Relaxed crystal structures

BaSe (Pm-3m), relaxed in r2SCAN+rVV10:
{"group": "Pm-3m", "cell": {"a": 3.952}, "sites": [["Ba", "1a", 0, 0, 0], ["Se", "1b", 0.5, 0.5, 0.5]]}

BaCaSe2 (R-3m), relaxed in r2SCAN+rVV10:
{"group": "R-3m", "cell": {"a": 4.418, "c": 21.781}, "sites": [["Ba", "3a", 0, 0, 0], ["Ca", "3b", 0, 0, 0.5], ["Se", "6c", 0, 0, 0.2411]]}
